Relaxed structures: P6/mmm YB2(10-11) on P63/mcm Y5Si3(10-10)

10 cells of YB2(10-11) on 3 of Y5Si3(10-10), with [11-2-3] along [1-213]; the film is strained by +4.9% and −2.7% in the plane and −0.1% along its normal. The learned potential PET-MAD placed the film on the substrate, for up to three pairs of terminations. DFT then relaxed up to 6 Å on each side of the interface, with the rest of the substrate held and the rest of the film rigid, and the same atoms of each slab alone.

The interface (B120Si36Y120), relaxed in r2SCAN+rVV10:
276
Lattice="6.3778 8.4368 0 -12.7556 8.4368 0 0 0 40.32" pbc="T T F"
Y -1.595 1.085 6.89
Y -4.78 7.353 6.888
Y 1.597 7.353 6.888
Y -7.973 9.522 6.89
Y -1.595 9.522 6.89
Y -4.78 15.79 6.888
Y -6.375 4.222 7.463
Y -3.182 4.218 7.457
Y 0.003 4.222 7.463
Y -9.56 12.655 7.457
Y -6.375 12.659 7.463
Y -3.182 12.655 7.457
Si -7.974 6.803 7.738
Si -1.596 6.803 7.738
Si 4.782 6.803 7.738
Si -11.155 10.066 7.732
Si -4.778 10.066 7.732
Si 1.6 10.066 7.732
Si -1.594 2.568 9.39
Si -4.777 5.871 9.391
Si 1.601 5.871 9.391
Si -7.971 11.005 9.39
Si -1.594 11.005 9.39
Si -4.777 14.307 9.391
Y -12.753 8.436 9.83
Y -9.564 8.44 9.832
Y -6.375 8.436 9.83
Y -3.186 8.44 9.832
Y 0.002 8.436 9.83
Y 3.192 8.44 9.832
Y -4.784 3.181 10.488
Y 1.594 3.181 10.488
Y -1.596 5.257 10.488
Y -4.784 11.618 10.488
Y -7.974 13.694 10.488
Y -1.596 13.694 10.488
Y -1.594 2.165 12.261
Y -4.783 6.272 12.261
Y 1.594 6.272 12.261
Si -7.972 7.542 12.261
Si -1.594 7.542 12.261
Si 4.783 7.542 12.261
Si -11.161 9.332 12.261
Si -4.783 9.332 12.261
Si 1.594 9.332 12.261
Y -7.972 10.602 12.261
Y -1.594 10.602 12.261
Y -4.783 14.709 12.261
Y -4.783 3.192 14.039
Y 1.594 3.192 14.039
Y -1.594 5.245 14.039
Y -4.783 11.629 14.039
Y -7.972 13.682 14.039
Y -1.594 13.682 14.039
Y 0 0 14.696
Y -9.567 8.437 14.696
Y -6.378 8.437 14.696
Y -3.189 8.437 14.696
Y 0 8.437 14.696
Y 3.189 8.437 14.696
Si 1.452 5.876 15.011
Si -1.604 2.53 15.122
Si -7.839 10.936 15.101
Si -4.792 14.324 15.075
Si -4.84 5.89 15.197
Si -1.636 11.03 15.226
Y 3.164 4.19 16.607
Si 4.664 6.76 16.572
Si -1.623 6.836 16.721
Si -4.72 10.163 16.671
Si -7.769 6.899 16.807
Si 1.546 10.071 16.782
Y -0.049 4.19 17.044
Si -11.066 10.048 17.001
Y -6.417 12.736 16.994
Y -3.205 4.14 17.058
Y -3.242 13.049 17.237
Y -0.032 12.623 17.256
Y 1.574 7.292 17.481
Y -1.314 0.94 17.71
Y -4.601 7.493 17.861
Y -7.909 9.674 17.904
Y -1.556 9.535 17.959
Si -1.743 3.157 19.26
Y 4.426 6.105 19.276
Y -10.813 7.865 19.442
Y 2.173 3.512 19.535
Y -1.483 5.916 19.543
Y -4.52 10.717 19.482
Y -7.432 6.626 19.649
Si -1.887 12.03 19.582
Si -5.419 13.416 19.594
Y 2.158 9.825 19.677
Si 1.298 6.132 19.856
Si -7.474 11.768 20.128
Si -4.379 5.734 20.244
B -8.927 7.574 21.54
B -2.424 10.992 21.451
B -8.781 12.791 21.53
B 0.716 5.161 21.567
B -5.661 6.776 21.648
B -5.659 11.942 21.581
Y -0.185 2.582 21.683
B -2.571 6.002 21.75
B -12.032 8.517 21.667
Y -3.376 8.451 21.678
B 3.856 9.266 21.714
B 0.722 10.169 21.744
Y -0.073 12.643 21.738
Y -3.353 13.551 21.714
Y -6.551 9.382 21.753
Y -3.263 3.518 21.861
Y 3.036 6.866 21.933
Y -0.113 7.762 21.855
Y -9.652 10.187 21.885
Y -6.495 14.477 21.947
B 2.09 4.146 22.231
B -7.441 6.683 22.245
B -4.251 10.934 22.157
B -1.079 5.085 22.262
B -10.617 7.599 22.255
B 5.317 8.448 22.301
B 2.142 9.278 22.323
B -1.019 10.128 22.3
B -7.388 11.854 22.335
B -4.263 5.878 22.413
B -1.387 3.95 23.74
B -7.78 5.628 23.742
B -4.593 9.855 23.703
B -7.756 10.709 23.74
B 1.772 3.11 23.751
B -4.619 4.792 23.807
B 4.975 7.359 23.813
B 1.776 8.172 23.807
B -1.418 9.045 23.758
B -4.577 14.915 23.756
Y 0.894 5.62 24.137
Y -8.651 8.154 24.13
Y -2.302 11.528 24.096
Y -5.458 12.369 24.134
Y -8.678 13.205 24.139
Y -2.285 6.489 24.181
Y -5.495 7.328 24.155
Y -11.861 8.992 24.174
Y 4.091 9.86 24.181
Y 0.908 10.696 24.203
B -0.003 3.017 24.492
B -3.2 3.861 24.538
B -6.401 4.697 24.516
B -0.023 8.077 24.536
B -3.211 8.939 24.474
B -6.384 9.771 24.487
B -9.588 10.61 24.516
B -3.186 13.984 24.498
B 3.174 7.225 24.554
B -6.386 14.824 24.556
B -6.74 8.676 26.046
B -9.919 9.513 26.048
B -3.54 12.893 26.044
B -0.356 1.935 26.057
B -3.543 2.773 26.065
B 2.833 6.144 26.061
B -0.36 6.983 26.052
B -3.566 7.836 26.052
B -0.376 12.053 26.059
B -6.733 13.733 26.057
Y 1.928 3.562 26.428
Y -1.261 4.406 26.428
Y -4.45 5.249 26.428
Y -7.639 6.093 26.428
Y 5.117 7.781 26.428
Y 1.928 8.624 26.428
Y -1.261 9.468 26.428
Y -4.45 10.312 26.428
Y -7.639 11.155 26.428
Y -4.45 15.374 26.428
B -2.164 1.819 26.811
B 1.025 6.038 26.811
B -2.164 6.881 26.811
B -5.353 7.725 26.811
B -8.541 8.569 26.811
B -11.73 9.412 26.811
B 1.025 11.1 26.811
B -2.164 11.943 26.811
B -5.353 12.787 26.811
B -8.541 13.631 26.811
B 0.672 4.93 28.337
B -2.516 5.774 28.337
B -5.705 6.618 28.337
B -8.894 7.461 28.337
B -12.083 8.305 28.337
B 3.861 9.149 28.337
B 0.673 9.992 28.337
B -2.516 10.836 28.337
B -5.705 11.68 28.337
B -8.894 12.524 28.337
Y -0.23 2.344 28.72
Y -3.419 3.187 28.72
Y 2.959 6.562 28.72
Y -0.23 7.406 28.72
Y -3.419 8.249 28.72
Y -6.608 9.093 28.72
Y -9.797 9.937 28.72
Y -0.23 12.468 28.72
Y -3.419 13.312 28.72
Y -6.608 14.155 28.72
B 2.065 3.971 29.094
B -1.124 4.815 29.094
B -4.313 5.659 29.094
B -7.502 6.503 29.094
B -10.69 7.346 29.094
B 5.254 8.19 29.094
B 2.065 9.034 29.094
B -1.124 9.877 29.094
B -4.313 10.721 29.094
B -7.502 11.565 29.094
B 1.719 2.875 30.67
B -1.47 3.718 30.67
B -4.659 4.562 30.67
B -7.848 5.406 30.67
B 4.908 7.093 30.67
B 1.719 7.937 30.67
B -1.47 8.78 30.67
B -4.659 9.624 30.67
B -7.848 10.468 30.67
B -4.659 14.686 30.67
Y 0.798 5.328 30.96
Y -2.391 6.172 30.96
Y -5.58 7.016 30.96
Y -8.769 7.859 30.96
Y -11.958 8.703 30.96
Y 3.986 9.547 30.96
Y 0.798 10.39 30.96
Y -2.391 11.234 30.96
Y -5.58 12.078 30.96
Y -8.769 12.921 30.96
B -0.059 2.798 31.395
B -3.248 3.641 31.395
B -6.437 4.485 31.395
B 3.13 7.016 31.395
B -0.059 7.86 31.395
B -3.248 8.703 31.395
B -6.437 9.547 31.395
B -9.626 10.391 31.395
B -3.248 13.765 31.395
B -6.437 14.609 31.395
B -0.462 1.589 32.954
B -3.65 2.432 32.954
B 2.727 5.807 32.954
B -0.462 6.651 32.954
B -3.65 7.495 32.954
B -6.839 8.338 32.954
B -10.028 9.182 32.954
B -0.461 11.713 32.954
B -3.65 12.557 32.954
B -6.839 13.4 32.954
B -2.22 1.501 33.405
Y 1.855 3.207 33.426
Y -1.334 4.05 33.426
Y -4.522 4.894 33.426
Y -7.711 5.737 33.426
B 0.969 5.72 33.405
B -2.22 6.563 33.405
B -5.409 7.407 33.405
Y 5.044 7.425 33.426
B -8.598 8.251 33.405
Y 1.855 8.269 33.426
B -11.787 9.094 33.405
Y -1.334 9.112 33.426
Y -4.522 9.956 33.426
Y -7.711 10.8 33.426
B 0.969 10.782 33.405
B -2.22 11.625 33.405
B -5.409 12.469 33.405
B -8.598 13.313 33.405
Y -4.523 15.018 33.426
